Relaxed structures from a DFT study of W substituting for Ni at the Σ5 (310)[001] symmetric tilt grain boundary in CsCl-type NiAl

They can include metastable forms and reference structures, such as a clean host or a free molecule. Learned potentials proposed many of the starting structures, and made any amorphous part.

A slab (Al84Ni83W, net moment 1.6 μB), relaxed in r2SCAN with the first 24 atoms held:
168
Lattice="8.5913 0 0 0 9.056 0 0 0 38.56" pbc="T T F"
Al 1.433 8.987 15.665
Al 4.297 8.987 15.665
Al 7.16 8.987 15.665
Al 1.433 2.622 16.239
Al 4.297 2.622 16.239
Al 7.16 2.622 16.239
Ni 0.001 7.125 16.329
Ni 2.865 7.125 16.329
Ni 5.728 7.125 16.329
Ni 0.001 0.925 17.533
Ni 2.865 0.925 17.533
Ni 5.728 0.925 17.533
Al 1.433 5.325 17.505
Al 4.297 5.325 17.505
Al 7.16 5.325 17.505
Ni 0.001 7.131 18.692
Ni 2.865 7.131 18.692
Ni 5.728 7.131 18.692
Al 1.433 2.632 18.786
Al 4.297 2.632 18.786
Al 7.16 2.632 18.786
Al 1.433 8.985 19.389
Al 4.297 8.985 19.389
Al 7.16 8.985 19.389
Al 1.515 8.948 6.447
Al 7.079 8.947 6.446
Al 4.298 8.879 6.492
Ni 2.825 4.616 6.614
Ni 5.769 4.617 6.614
Ni 0.002 4.569 6.69
W 0.003 6.997 7.087
Al 1.468 2.725 7.247
Al 7.126 2.725 7.248
Al 4.298 2.791 7.234
Ni 2.892 7.166 7.373
Ni 5.704 7.166 7.373
Ni 0.002 0.899 8.125
Ni 2.901 0.926 8.137
Ni 5.694 0.927 8.136
Al 4.297 5.387 8.309
Al 1.501 5.336 8.392
Al 7.094 5.336 8.391
Al 1.429 8.081 9.12
Al 7.167 8.081 9.119
Ni 0.002 3.475 9.188
Ni 2.888 3.501 9.225
Ni 5.707 3.502 9.226
Al 4.298 8.085 9.164
Al 1.438 1.693 10.022
Al 4.298 1.688 10.047
Al 7.157 1.693 10.021
Ni 0.002 6.294 10.099
Ni 2.887 6.283 10.179
Ni 5.706 6.282 10.179
Al 1.433 4.433 10.992
Al 4.297 4.433 11.001
Al 7.163 4.434 10.991
Ni 2.849 8.944 10.979
Ni 5.745 8.944 10.977
Ni 0.001 8.966 10.973
Ni 0.002 2.603 11.838
Ni 2.86 2.595 11.854
Ni 5.735 2.595 11.855
Al 1.426 7.181 11.927
Al 7.169 7.181 11.927
Al 4.297 7.19 11.952
Al 1.43 0.803 12.773
Al 4.297 0.799 12.771
Al 7.164 0.803 12.773
Ni 0.001 5.362 12.775
Ni 2.864 5.359 12.802
Ni 5.73 5.359 12.801
Al 1.43 3.542 13.665
Al 4.297 3.539 13.667
Al 7.164 3.542 13.665
Ni 0.002 8.098 13.778
Ni 2.86 8.097 13.776
Ni 5.734 8.097 13.776
Ni 0.001 1.691 14.532
Ni 2.863 1.692 14.531
Ni 5.731 1.692 14.53
Al 1.43 6.258 14.603
Al 4.297 6.261 14.608
Al 7.164 6.259 14.603
Ni 0.001 4.485 15.513
Ni 2.864 4.488 15.503
Ni 5.73 4.488 15.502
Ni 0.002 4.507 19.499
Ni 2.865 4.506 19.499
Ni 5.729 4.506 19.499
Al 1.433 6.27 20.427
Al 4.297 6.27 20.427
Al 7.161 6.271 20.427
Ni 0.001 1.7 20.487
Ni 2.865 1.699 20.488
Ni 5.729 1.699 20.488
Al 1.433 3.563 21.346
Al 4.297 3.563 21.346
Al 7.161 3.563 21.346
Ni 0.002 8.091 21.275
Ni 2.865 8.091 21.275
Ni 5.729 8.091 21.275
Ni 0.002 5.371 22.236
Ni 2.866 5.371 22.235
Ni 5.729 5.371 22.235
Al 1.433 0.814 22.254
Al 4.297 0.814 22.254
Al 7.161 0.814 22.254
Ni 0.003 2.645 23.149
Ni 2.866 2.644 23.149
Ni 5.73 2.645 23.149
Al 1.434 7.181 23.131
Al 4.298 7.181 23.131
Al 7.162 7.181 23.131
Al 1.435 4.463 24.048
Al 4.298 4.463 24.048
Al 7.162 4.463 24.048
Ni 0.003 8.975 24.059
Ni 2.866 8.975 24.059
Ni 5.73 8.975 24.059
Al 1.435 1.743 24.945
Al 4.299 1.743 24.945
Al 7.162 1.743 24.945
Ni 0.003 6.265 24.961
Ni 2.867 6.265 24.961
Ni 5.73 6.265 24.961
Ni 0.003 3.556 25.851
Ni 2.867 3.556 25.851
Ni 5.731 3.556 25.851
Al 1.435 8.072 25.861
Al 4.299 8.072 25.861
Al 7.163 8.072 25.861
Ni 0.003 0.859 26.746
Ni 2.867 0.859 26.746
Ni 5.731 0.859 26.746
Al 1.435 5.348 26.796
Al 4.299 5.348 26.796
Al 7.163 5.348 26.796
Al 1.436 2.677 27.666
Al 4.3 2.677 27.666
Al 7.163 2.677 27.666
Ni 0.004 7.143 27.66
Ni 2.868 7.143 27.661
Ni 5.732 7.143 27.661
Al 1.436 8.982 28.52
Al 4.3 8.982 28.52
Al 7.163 8.982 28.52
Ni 0.004 4.467 28.676
Ni 2.868 4.467 28.675
Ni 5.732 4.467 28.675
Ni 0.004 1.724 29.398
Ni 2.868 1.724 29.398
Ni 5.731 1.724 29.398
Al 1.436 6.289 29.569
Al 4.3 6.289 29.569
Al 7.163 6.289 29.569
Ni 0.004 8.129 30.229
Ni 2.868 8.129 30.229
Ni 5.731 8.129 30.229
Al 1.436 3.506 30.442
Al 4.3 3.507 30.442
Al 7.163 3.507 30.442
Al 1.436 0.707 31.291
Al 4.3 0.707 31.291
Al 7.164 0.707 31.291
Ni 0.004 2.457 32.028
Ni 2.868 2.457 32.028
Ni 5.732 2.457 32.028

A slab (Al84Ni83W, net moment 1.6 μB), relaxed in r2SCAN with the first 24 atoms held:
168
Lattice="8.5913 0 0 0 9.056 0 0 0 38.56" pbc="T T F"
Al 1.433 8.987 15.665
Al 4.297 8.987 15.665
Al 7.16 8.987 15.665
Al 1.433 2.622 16.239
Al 4.297 2.622 16.239
Al 7.16 2.622 16.239
Ni 0.001 7.125 16.329
Ni 2.865 7.125 16.329
Ni 5.728 7.125 16.329
Ni 0.001 0.925 17.533
Ni 2.865 0.925 17.533
Ni 5.728 0.925 17.533
Al 1.433 5.325 17.505
Al 4.297 5.325 17.505
Al 7.16 5.325 17.505
Ni 0.001 7.131 18.692
Ni 2.865 7.131 18.692
Ni 5.728 7.131 18.692
Al 1.433 2.632 18.786
Al 4.297 2.632 18.786
Al 7.16 2.632 18.786
Al 1.433 8.985 19.389
Al 4.297 8.985 19.389
Al 7.16 8.985 19.389
Al 1.437 8.818 6.445
Al 4.298 8.84 6.42
Al 7.159 8.818 6.446
Ni 2.933 4.579 6.59
Ni 5.662 4.577 6.591
Ni -0.001 4.541 6.707
Al 1.568 2.638 7.084
Al 7.027 2.635 7.081
Al 4.297 2.71 7.206
Ni 0.003 7.165 7.385
Ni 2.903 7.18 7.359
Ni 5.692 7.179 7.359
Ni 0.004 0.846 8.09
Ni 2.894 0.839 8.094
Ni 5.7 0.839 8.096
Al 4.297 5.395 8.334
Al 1.548 5.478 8.3
Al 7.046 5.48 8.301
W 0 3.53 8.998
Al 1.446 8.088 9.148
Al 7.15 8.088 9.147
Ni 2.908 3.489 9.164
Ni 5.688 3.488 9.164
Al 4.297 8.088 9.155
Al 1.464 1.653 10.016
Al 4.297 1.685 10.012
Al 7.131 1.652 10.017
Ni 0.002 6.286 10.112
Ni 2.898 6.328 10.177
Ni 5.697 6.329 10.178
Al 4.297 4.437 10.971
Al 1.46 4.454 10.969
Al 7.135 4.454 10.97
Ni 0.002 8.913 10.991
Ni 2.872 8.965 10.999
Ni 5.723 8.966 10.998
Ni 0.002 2.613 11.816
Ni 2.876 2.592 11.848
Ni 5.718 2.592 11.849
Al 1.432 7.177 11.938
Al 7.162 7.178 11.938
Al 4.297 7.189 11.968
Al 1.427 0.805 12.774
Al 4.297 0.802 12.79
Al 7.168 0.805 12.774
Ni 2.859 5.342 12.785
Ni 5.735 5.342 12.785
Ni 0.002 5.362 12.801
Al 1.43 3.537 13.658
Al 4.297 3.541 13.666
Al 7.164 3.538 13.657
Ni 0.001 8.091 13.78
Ni 2.858 8.099 13.782
Ni 5.737 8.098 13.781
Ni 0.001 1.705 14.516
Ni 2.864 1.694 14.536
Ni 5.73 1.694 14.535
Al 1.435 6.257 14.606
Al 4.297 6.257 14.603
Al 7.158 6.257 14.606
Ni 0.001 4.487 15.507
Ni 2.863 4.484 15.5
Ni 5.731 4.485 15.5
Ni 0.001 4.507 19.497
Ni 2.866 4.506 19.499
Ni 5.729 4.506 19.5
Al 1.433 6.27 20.427
Al 4.297 6.271 20.428
Al 7.161 6.27 20.427
Ni 0.001 1.699 20.489
Ni 2.864 1.698 20.487
Ni 5.729 1.698 20.487
Al 1.434 3.563 21.346
Al 4.297 3.562 21.345
Al 7.161 3.563 21.346
Ni 0.001 8.09 21.274
Ni 2.865 8.091 21.275
Ni 5.729 8.091 21.275
Ni 0.002 5.371 22.235
Ni 2.866 5.371 22.234
Ni 5.729 5.371 22.235
Al 1.433 0.814 22.254
Al 4.297 0.814 22.254
Al 7.161 0.814 22.254
Ni 0.002 2.644 23.148
Ni 2.866 2.645 23.149
Ni 5.729 2.645 23.149
Al 1.434 7.18 23.13
Al 4.298 7.18 23.131
Al 7.162 7.18 23.13
Al 1.435 4.463 24.048
Al 4.298 4.463 24.048
Al 7.162 4.463 24.048
Ni 0.003 8.975 24.059
Ni 2.866 8.975 24.059
Ni 5.73 8.975 24.059
Al 1.435 1.743 24.945
Al 4.299 1.743 24.945
Al 7.162 1.743 24.945
Ni 0.003 6.265 24.961
Ni 2.866 6.265 24.962
Ni 5.731 6.265 24.962
Ni 0.003 3.556 25.85
Ni 2.867 3.556 25.851
Ni 5.731 3.556 25.851
Al 1.435 8.072 25.861
Al 4.299 8.072 25.861
Al 7.163 8.072 25.861
Ni 0.003 0.859 26.746
Ni 2.867 0.859 26.746
Ni 5.731 0.859 26.746
Al 1.435 5.347 26.796
Al 4.299 5.347 26.796
Al 7.163 5.347 26.796
Al 1.436 2.677 27.666
Al 4.3 2.677 27.666
Al 7.163 2.677 27.666
Ni 0.004 7.143 27.661
Ni 2.868 7.143 27.661
Ni 5.731 7.143 27.661
Al 1.436 8.982 28.52
Al 4.299 8.982 28.519
Al 7.163 8.982 28.52
Ni 0.004 4.467 28.676
Ni 2.868 4.466 28.675
Ni 5.731 4.466 28.675
Ni 0.004 1.724 29.398
Ni 2.867 1.724 29.398
Ni 5.731 1.724 29.398
Al 1.436 6.288 29.569
Al 4.3 6.288 29.569
Al 7.163 6.288 29.569
Ni 0.004 8.128 30.229
Ni 2.868 8.128 30.229
Ni 5.731 8.128 30.229
Al 1.436 3.506 30.442
Al 4.3 3.506 30.442
Al 7.163 3.506 30.442
Al 1.436 0.706 31.291
Al 4.3 0.707 31.291
Al 7.164 0.706 31.291
Ni 0.004 2.457 32.029
Ni 2.867 2.457 32.028
Ni 5.732 2.457 32.028

A slab (Al84Ni83W, net moment 0.9 μB), relaxed in r2SCAN with the first 24 atoms held:
168
Lattice="8.5913 0 0 0 9.056 0 0 0 38.56" pbc="T T F"
Al 1.433 8.987 15.665
Al 4.297 8.987 15.665
Al 7.16 8.987 15.665
Al 1.433 2.622 16.239
Al 4.297 2.622 16.239
Al 7.16 2.622 16.239
Ni 0.001 7.125 16.329
Ni 2.865 7.125 16.329
Ni 5.728 7.125 16.329
Ni 0.001 0.925 17.533
Ni 2.865 0.925 17.533
Ni 5.728 0.925 17.533
Al 1.433 5.325 17.505
Al 4.297 5.325 17.505
Al 7.16 5.325 17.505
Ni 0.001 7.131 18.692
Ni 2.865 7.131 18.692
Ni 5.728 7.131 18.692
Al 1.433 2.632 18.786
Al 4.297 2.632 18.786
Al 7.16 2.632 18.786
Al 1.433 8.985 19.389
Al 4.297 8.985 19.389
Al 7.16 8.985 19.389
Al 1.434 8.825 6.5
Al 4.298 8.825 6.5
Al 7.162 8.825 6.5
Ni 0.002 4.574 6.643
Ni 2.865 4.575 6.643
Ni 5.729 4.575 6.643
Al 1.434 2.725 7.248
Al 4.298 2.725 7.248
Al 7.161 2.725 7.248
Ni 0.002 7.136 7.399
Ni 2.866 7.136 7.399
Ni 5.73 7.136 7.399
Ni 0.002 0.877 8.125
Ni 2.866 0.877 8.125
Ni 5.73 0.877 8.125
Al 1.434 5.374 8.338
Al 4.298 5.374 8.338
Al 7.161 5.374 8.338
Ni 0.002 3.506 9.208
Ni 2.866 3.506 9.209
Ni 5.729 3.506 9.209
Al 1.434 8.079 9.167
Al 4.298 8.079 9.167
Al 7.162 8.079 9.167
Al 1.434 1.692 10.019
Al 4.298 1.692 10.019
Al 7.162 1.692 10.019
Ni 0.002 6.284 10.15
Ni 2.866 6.283 10.15
Ni 5.729 6.283 10.15
Al 1.434 4.436 10.986
Al 4.298 4.437 10.986
Al 7.161 4.437 10.986
Ni 0.002 8.958 10.995
Ni 2.866 8.957 10.995
Ni 5.729 8.957 10.995
Ni 0.002 2.599 11.844
Ni 2.866 2.599 11.844
Ni 5.729 2.599 11.844
Al 1.434 7.179 11.936
Al 4.297 7.179 11.936
Al 7.161 7.179 11.936
Al 1.433 0.805 12.777
Al 4.297 0.805 12.777
Al 7.161 0.805 12.777
Ni 0.002 5.354 12.794
Ni 2.865 5.354 12.795
Ni 5.729 5.354 12.795
Al 1.434 3.539 13.663
Al 4.297 3.539 13.664
Al 7.161 3.539 13.663
Ni 0.002 8.096 13.777
Ni 2.865 8.096 13.777
Ni 5.73 8.096 13.777
Ni 0.001 1.693 14.534
Ni 2.865 1.692 14.533
Ni 5.729 1.692 14.532
Al 1.433 6.258 14.604
Al 4.297 6.258 14.604
Al 7.161 6.258 14.604
Ni 0.001 4.485 15.503
Ni 2.865 4.486 15.504
Ni 5.729 4.486 15.504
Ni 0.002 4.505 19.495
Ni 2.866 4.507 19.5
Ni 5.729 4.507 19.501
Al 1.433 6.27 20.427
Al 4.297 6.271 20.427
Al 7.162 6.27 20.426
Ni 0.001 1.698 20.488
Ni 2.866 1.698 20.487
Ni 5.727 1.698 20.488
Al 1.433 3.561 21.346
Al 4.297 3.563 21.345
Al 7.162 3.562 21.346
Ni 0.001 8.091 21.276
Ni 2.865 8.091 21.275
Ni 5.73 8.091 21.276
Ni 0.002 5.368 22.232
Ni 2.864 5.372 22.234
Ni 5.731 5.372 22.234
Al 1.435 0.815 22.253
Al 4.297 0.813 22.257
Al 7.16 0.815 22.253
Ni 2.868 2.646 23.149
Ni 5.728 2.645 23.149
Al 1.432 7.18 23.131
Al 4.298 7.181 23.128
Al 7.164 7.18 23.131
Ni 0.003 2.642 23.154
Al 1.431 4.465 24.046
Al 4.298 4.463 24.048
Al 7.165 4.465 24.046
Ni 0.003 8.976 24.051
Ni 2.864 8.972 24.063
Ni 5.732 8.972 24.063
Al 1.44 1.741 24.945
Al 7.157 1.741 24.944
Al 4.298 1.741 24.95
Ni 0.002 6.271 24.974
Ni 2.864 6.267 24.952
Ni 5.733 6.268 24.952
Ni 2.857 3.559 25.847
Ni 5.74 3.558 25.847
Ni 0.003 3.55 25.851
Al 1.429 8.071 25.87
Al 4.298 8.069 25.862
Al 7.169 8.071 25.87
Ni 0.003 0.871 26.733
Ni 2.863 0.844 26.755
Ni 5.735 0.844 26.756
Al 4.299 5.348 26.777
Al 1.43 5.35 26.789
Al 7.168 5.351 26.789
Al 4.299 2.677 27.64
Al 1.431 2.663 27.671
Al 7.168 2.663 27.671
Ni 0.004 7.137 27.7
Ni 2.871 7.137 27.661
Ni 5.727 7.137 27.66
Al 1.439 8.989 28.532
Al 4.299 8.972 28.54
Al 7.159 8.988 28.532
Ni 2.861 4.469 28.64
Ni 5.738 4.47 28.639
Ni 0.003 4.424 28.651
Ni 2.892 1.744 29.378
Ni 5.706 1.743 29.377
Ni 0.004 1.718 29.462
Al 1.472 6.246 29.577
Al 7.128 6.247 29.578
Al 4.3 6.307 29.561
Ni 2.878 8.145 30.287
Ni 5.721 8.145 30.288
Al 4.3 3.566 30.388
Al 1.451 3.513 30.452
Al 7.147 3.513 30.452
W 0.004 8.128 30.525
Al 4.3 0.782 31.289
Al 1.594 0.836 31.422
Al 7.006 0.837 31.421
Ni 0.004 2.479 32.017
Ni 2.981 2.609 32.076
Ni 5.617 2.609 32.076
